Relaxed structures: Na2PbSnO4

Hydrostatic pressure was applied to Na2PbSnO4. The atoms and the lattice relaxed at each pressure.

Na2PbSnO4 (P-6m2), unstable to distortion according to a learned potential, relaxed in revTPSS (VASP):
{"group": "P-6m2", "cell": {"a": 3.994, "c": 9.303}, "sites": [["Na", "2h", "1/3", "2/3", 0.2478], ["O", "1c", "1/3", "2/3", 0], ["O", "1d", "1/3", "2/3", 0.5], ["O", "2g", 0, 0, 0.2117], ["Pb", "1b", 0, 0, 0.5], ["Sn", "1a", 0, 0, 0]]}

Na2PbSnO4 (P-6m2), at 2.5 GPa, relaxed in PBE (GPAW):
{"group": "P-6m2", "cell": {"a": 3.977, "c": 9.318}, "sites": [["Na", "2h", "1/3", "2/3", 0.248], ["O", "1c", "1/3", "2/3", 0], ["O", "1d", "1/3", "2/3", 0.5], ["O", "2g", 0, 0, 0.2106], ["Pb", "1b", 0, 0, 0.5], ["Sn", "1a", 0, 0, 0]]}

Na2PbSnO4 (P-6m2), at 5 GPa, relaxed in PBE (GPAW):
{"group": "P-6m2", "cell": {"a": 3.938, "c": 9.207}, "sites": [["Na", "2h", "1/3", "2/3", 0.2491], ["O", "1c", "1/3", "2/3", 0], ["O", "1d", "1/3", "2/3", 0.5], ["O", "2g", 0, 0, 0.2133], ["Pb", "1b", 0, 0, 0.5], ["Sn", "1a", 0, 0, 0]]}

Na2PbSnO4 (P-6m2), at 10 GPa, relaxed in PBE (GPAW):
{"group": "P-6m2", "cell": {"a": 3.872, "c": 9.046}, "sites": [["Na", "2h", "1/3", "2/3", 0.2503], ["O", "1c", "1/3", "2/3", 0], ["O", "1d", "1/3", "2/3", 0.5], ["O", "2g", 0, 0, 0.2169], ["Pb", "1b", 0, 0, 0.5], ["Sn", "1a", 0, 0, 0]]}

Na2PbSnO4 (P-6m2), at 10 GPa, relaxed in revTPSS (VASP):
{"group": "P-6m2", "cell": {"a": 3.854, "c": 8.95}, "sites": [["Na", "2h", "1/3", "2/3", 0.2506], ["O", "1c", "1/3", "2/3", 0], ["O", "1d", "1/3", "2/3", 0.5], ["O", "2g", 0, 0, 0.2201], ["Pb", "1b", 0, 0, 0.5], ["Sn", "1a", 0, 0, 0]]}
